Relaxed structures from a DFT study of HCO adsorbed on Ni(111)

They can include metastable forms and reference structures, such as a clean host or a free molecule. Learned potentials proposed many of the starting structures, and made any amorphous part.

A slab (CHNi64O, net moment 38.5 μB), relaxed in rev-vdW-DF2 with the first 32 atoms held:
67
Lattice="9.8909 0 0 -4.9455 8.5658 0 0 0 22.5" pbc="T T F"
Ni 0 0 6
Ni 2.473 0 6
Ni 4.946 0 6
Ni 7.418 0 6
Ni -1.236 2.141 6
Ni 1.236 2.141 6
Ni 3.709 2.141 6
Ni 6.182 2.141 6
Ni -2.473 4.283 6
Ni 0 4.283 6
Ni 2.473 4.283 6
Ni 4.946 4.283 6
Ni -3.709 6.424 6
Ni -1.236 6.424 6
Ni 1.236 6.424 6
Ni 3.709 6.424 6
Ni 0 1.428 8.019
Ni 2.473 1.428 8.019
Ni 4.946 1.428 8.019
Ni 7.418 1.428 8.019
Ni -1.236 3.569 8.019
Ni 1.236 3.569 8.019
Ni 3.709 3.569 8.019
Ni 6.182 3.569 8.019
Ni -2.473 5.71 8.019
Ni 0 5.71 8.019
Ni 2.473 5.71 8.019
Ni 4.946 5.71 8.019
Ni -3.709 7.852 8.019
Ni -1.236 7.852 8.019
Ni 1.236 7.852 8.019
Ni 3.709 7.852 8.019
Ni 1.24 0.705 10.032
Ni 3.706 0.704 10.038
Ni 6.186 0.709 10.03
Ni 8.666 0.705 10.038
Ni 4.951 2.85 10.026
Ni 7.421 2.85 10.025
Ni 0.001 2.851 10.025
Ni 2.48 2.85 10.025
Ni -1.236 4.995 10.027
Ni 1.241 4.995 10.031
Ni 3.719 4.995 10.027
Ni -2.475 7.138 10.045
Ni 0.001 7.138 10.027
Ni 2.481 7.138 10.027
Ni 4.957 7.139 10.044
Ni 6.187 5.01 10.058
Ni -1.232 2.136 12.025
Ni 3.714 2.136 12.025
Ni 6.186 2.128 12.026
Ni 1.241 2.181 12.009
Ni -2.455 4.253 12.021
Ni 0.007 4.283 12.027
Ni 2.477 4.283 12.026
Ni 4.94 4.254 12.022
Ni -1.204 6.414 12.012
Ni 1.242 6.426 12.027
Ni 3.688 6.415 12.011
Ni -0.003 8.562 12.025
Ni 2.486 8.563 12.026
Ni 0.03 0.024 12.115
Ni 2.454 0.026 12.117
Ni 6.188 6.357 12.123
C -3.703 8.232 13.601
O -3.704 6.997 13.95
H 1.245 0.406 14.431

A slab (CHNi64O, net moment 38.5 μB), relaxed in rev-vdW-DF2 with the first 32 atoms held:
67
Lattice="9.8909 0 0 -4.9455 8.5658 0 0 0 22.5" pbc="T T F"
Ni 0 0 6
Ni 2.473 0 6
Ni 4.946 0 6
Ni 7.418 0 6
Ni -1.236 2.141 6
Ni 1.236 2.141 6
Ni 3.709 2.141 6
Ni 6.182 2.141 6
Ni -2.473 4.283 6
Ni 0 4.283 6
Ni 2.473 4.283 6
Ni 4.946 4.283 6
Ni -3.709 6.424 6
Ni -1.236 6.424 6
Ni 1.236 6.424 6
Ni 3.709 6.424 6
Ni 0 1.428 8.019
Ni 2.473 1.428 8.019
Ni 4.946 1.428 8.019
Ni 7.418 1.428 8.019
Ni -1.236 3.569 8.019
Ni 1.236 3.569 8.019
Ni 3.709 3.569 8.019
Ni 6.182 3.569 8.019
Ni -2.473 5.71 8.019
Ni 0 5.71 8.019
Ni 2.473 5.71 8.019
Ni 4.946 5.71 8.019
Ni -3.709 7.852 8.019
Ni -1.236 7.852 8.019
Ni 1.236 7.852 8.019
Ni 3.709 7.852 8.019
Ni 3.709 0.712 10.027
Ni 6.186 0.712 10.031
Ni 8.664 0.713 10.027
Ni 0.011 2.856 10.045
Ni 2.47 2.856 10.045
Ni 4.946 2.856 10.027
Ni 7.427 2.856 10.027
Ni -1.225 4.988 10.038
Ni 1.24 4.988 10.033
Ni 3.706 4.987 10.038
Ni 6.186 4.992 10.03
Ni -2.471 7.133 10.026
Ni 0.001 7.134 10.025
Ni 2.48 7.133 10.025
Ni 4.951 7.133 10.026
Ni 1.241 0.728 10.058
Ni 4.952 0 12.027
Ni 7.422 0 12.026
Ni 3.741 2.131 12.012
Ni 6.187 2.143 12.027
Ni 8.633 2.132 12.011
Ni -2.459 4.281 12.026
Ni 4.942 4.28 12.025
Ni -1.232 6.419 12.025
Ni 3.714 6.419 12.025
Ni 6.186 6.412 12.026
Ni 1.241 6.464 12.009
Ni -2.455 8.536 12.021
Ni 4.939 8.537 12.022
Ni 1.242 2.075 12.123
Ni 0.03 4.307 12.115
Ni 2.454 4.309 12.116
C 1.241 3.949 13.601
O 1.243 2.713 13.95
H 1.242 4.688 14.431

A slab (CHNi64O, net moment 38.6 μB), relaxed in rev-vdW-DF2 with the first 32 atoms held:
67
Lattice="9.8909 0 0 -4.9455 8.5658 0 0 0 22.5" pbc="T T F"
Ni 0 0 6
Ni 2.473 0 6
Ni 4.946 0 6
Ni 7.418 0 6
Ni -1.236 2.141 6
Ni 1.236 2.141 6
Ni 3.709 2.141 6
Ni 6.182 2.141 6
Ni -2.473 4.283 6
Ni 0 4.283 6
Ni 2.473 4.283 6
Ni 4.946 4.283 6
Ni -3.709 6.424 6
Ni -1.236 6.424 6
Ni 1.236 6.424 6
Ni 3.709 6.424 6
Ni 0 1.428 8.019
Ni 2.473 1.428 8.019
Ni 4.946 1.428 8.019
Ni 7.418 1.428 8.019
Ni -1.236 3.569 8.019
Ni 1.236 3.569 8.019
Ni 3.709 3.569 8.019
Ni 6.182 3.569 8.019
Ni -2.473 5.71 8.019
Ni 0 5.71 8.019
Ni 2.473 5.71 8.019
Ni 4.946 5.71 8.019
Ni -3.709 7.852 8.019
Ni -1.236 7.852 8.019
Ni 1.236 7.852 8.019
Ni 3.709 7.852 8.019
Ni 1.245 0.709 10.026
Ni 3.72 0.703 10.04
Ni 6.183 0.707 10.029
Ni 8.66 0.712 10.022
Ni 4.949 2.848 10.029
Ni 0.004 2.858 10.026
Ni 2.478 2.853 10.033
Ni 7.424 2.852 10.027
Ni -1.232 5.008 10.05
Ni 1.239 5.006 10.04
Ni 3.711 4.994 10.029
Ni 6.186 4.993 10.028
Ni -2.457 7.128 10.05
Ni 0.005 7.136 10.036
Ni 2.473 7.135 10.028
Ni 4.95 7.137 10.027
Ni 0.004 -0.001 12.024
Ni 2.457 0.014 12.016
Ni 7.452 0.012 12.006
Ni -1.231 2.137 12.024
Ni 1.242 2.139 12.026
Ni 3.717 2.133 12.028
Ni 6.183 2.136 12.025
Ni 0.01 4.254 12.015
Ni 2.476 4.284 12.028
Ni 4.94 4.273 12.027
Ni 7.403 4.257 12.021
Ni 3.711 6.417 12.026
Ni 6.155 6.416 12.021
Ni -1.286 6.391 12.126
Ni 1.25 6.445 12.113
Ni 0.032 8.554 12.111
C 0.352 7.336 13.594
O -0.715 6.713 13.946
H 0.993 7.713 14.42
